Relaxed crystal structures

Mg3InN3 (P63/mmc), relaxed in r2SCAN:
{"group": "P6_3/mmc", "cell": {"a": 7.526, "c": 4.218}, "sites": [["Mg", "6h", 0.8484, 0.6968, 0.25], ["In", "2c", "1/3", "2/3", 0.25], ["N", "6h", 0.1723, 0.3446, 0.25]]}

Mg3InN3 (P63/mmc), relaxed in r2SCAN:
{"group": "P6_3/mmc", "cell": {"a": 3.412, "c": 17.298}, "sites": [["Mg", "2c", "1/3", "2/3", 0.25], ["Mg", "4f", "1/3", "2/3", 0.6305], ["In", "2a", 0, 0, 0], ["N", "2d", "1/3", "2/3", 0.75], ["N", "4f", "1/3", "2/3", 0.0788]]}

Mg3InN3 (P42/nmc), relaxed in r2SCAN:
{"group": "P4_2/nmc", "origin": 1, "cell": {"a": 7.113, "c": 14.747}, "sites": [["In", "2a", 0, 0, 0], ["In", "2b", 0, 0, 0.5], ["In", "4d", 0, 0.5, 0.0104], ["Mg", "4c", 0, 0, 0.3111], ["Mg", "4d", 0, 0.5, 0.3156], ["Mg", "16h", 0.2122, 0.2486, 0.1561], ["N", "8g", 0, 0.2613, 0.9136], ["N", "8g", 0, 0.2386, 0.5934], ["N", "8g", 0, 0.2516, 0.2537]]}

Mg3InN3 (P2/m), relaxed in r2SCAN:
{"group": "P2/m", "cell": {"a": 6.086, "b": 3.513, "c": 8.838, "beta": 89.88}, "sites": [["N", "1a", 0, 0, 0], ["N", "1e", 0.5, 0.5, 0], ["Mg", "2m", 0.6693, 0, 0.1116], ["Mg", "2n", 0.1637, 0.5, 0.1081], ["N", "2m", 0.6758, 0, 0.3495], ["N", "2n", 0.1542, 0.5, 0.3438], ["In", "2m", 0.3328, 0, 0.3789], ["Mg", "2n", 0.8314, 0.5, 0.3848]]}

Mg3InN3 (P-31m), relaxed in r2SCAN:
{"group": "P-31m", "cell": {"a": 6.05, "c": 5.617}, "sites": [["In", "2c", "1/3", "2/3", 0], ["N", "6k", 0.3544, 0, 0.2572], ["Mg", "6k", 0.3144, 0, 0.6675]]}

Mg3InN3 (P21/c), relaxed in r2SCAN:
{"group": "P2_1/a", "cell": {"a": 6.114, "b": 7.067, "c": 8.921, "beta": 103.16}, "sites": [["N", "4e", 0.7499, 0.1255, 0.0043], ["Mg", "4e", 0.4452, 0.1198, 0.1087], ["Mg", "4e", 0.4618, 0.6305, 0.1118], ["N", "4e", 0.5237, 0.1167, 0.3458], ["N", "4e", 0.5398, 0.6325, 0.3491], ["In", "4e", 0.8735, 0.1223, 0.3728], ["Mg", "4e", 0.8787, 0.6277, 0.3855]]}

Mg3InN3 (R3m), relaxed in r2SCAN:
{"group": "R3m", "cell": {"a": 3.5, "c": 26.636}, "sites": [["N", "3a", 0, 0, 0], ["Mg", "3a", 0, 0, 0.3001], ["Mg", "3a", 0, 0, 0.7052], ["N", "3a", 0, 0, 0.2228], ["N", "3a", 0, 0, 0.7816], ["In", "3a", 0, 0, 0.1394], ["Mg", "3a", 0, 0, 0.8899]]}

Mg3InN3 (P2/m), relaxed in r2SCAN:
{"group": "P2/m", "cell": {"a": 12.149, "b": 3.519, "c": 9.065, "beta": 103.07}, "sites": [["N", "1a", 0, 0, 0], ["N", "1d", 0.5, 0, 0], ["N", "2n", 0.2459, 0.5, -0.0182], ["Mg", "2m", 0.3481, 0, 0.1008], ["Mg", "2m", 0.8561, 0, 0.117], ["Mg", "2n", 0.1041, 0.5, 0.1012], ["Mg", "2n", 0.5988, 0.5, 0.1139], ["N", "2m", 0.3918, 0, 0.3324], ["N", "2m", 0.8896, 0, 0.3519], ["N", "2n", 0.1435, 0.5, 0.3312], ["N", "2n", 0.6387, 0.5, 0.3472], ["In", "2m", 0.0689, 0, 0.3867], ["In", "2n", 0.3224, 0.5, 0.3972], ["Mg", "2m", 0.5596, 0, 0.3622], ["Mg", "2n", 0.8053, 0.5, 0.3522]]}

Mg3InN3 (R-3m), relaxed in r2SCAN:
{"group": "R-3m", "cell": {"a": 6.348, "c": 15.582}, "sites": [["N", "3a", 0, 0, 0], ["N", "9d", 0.5, 0, 0.5], ["N", "6c", 0, 0, 0.3813], ["In", "6c", 0, 0, 0.2464], ["Mg", "18h", 0.15, 0.85, 0.0864]]}

Mg3InN3 (Pnma), relaxed in r2SCAN:
{"group": "Pnma", "cell": {"a": 6.352, "b": 6.347, "c": 8.982}, "sites": [["N", "4a", 0, 0, 0], ["N", "4c", 0.251, 0.25, 0.2528], ["N", "4c", 0.5143, 0.25, 0.8689], ["In", "4c", 0.2463, 0.25, 0.0079], ["Mg", "4c", 0.7756, 0.25, 0.0109], ["Mg", "8d", 0.4997, 0.9765, 0.738]]}

Mg3InN3 (P41), relaxed in r2SCAN:
{"group": "P4_1", "cell": {"a": 6.352, "c": 8.991}, "sites": [["N", "4a", 0.9997, 0.2511, -0.0025], ["N", "4a", 0.5036, 0.2519, 0], ["N", "4a", 0.2486, 0.7365, 0.1298], ["In", "4a", 0.2573, 0.0098, 0.9946], ["Mg", "4a", 0.2544, 0.4764, 0.9867], ["Mg", "4a", 0.7486, 0.0255, 0.009], ["Mg", "4a", 0.7466, 0.4805, 0.0116]]}

Mg3InN3 (Ima2), relaxed in r2SCAN:
{"group": "Ima2", "cell": {"a": 6.375, "b": 8.965, "c": 6.354}, "sites": [["N", "4b", 0.25, 0.8683, 0.26], ["N", "4b", 0.25, 0.2519, 0.9998], ["N", "4a", 0, 0, 0.7454], ["In", "4b", 0.25, 0.0059, 0.9893], ["Mg", "4b", 0.25, 0.0113, 0.5193], ["Mg", "8c", 0.5244, 0.7389, 0.2481]]}
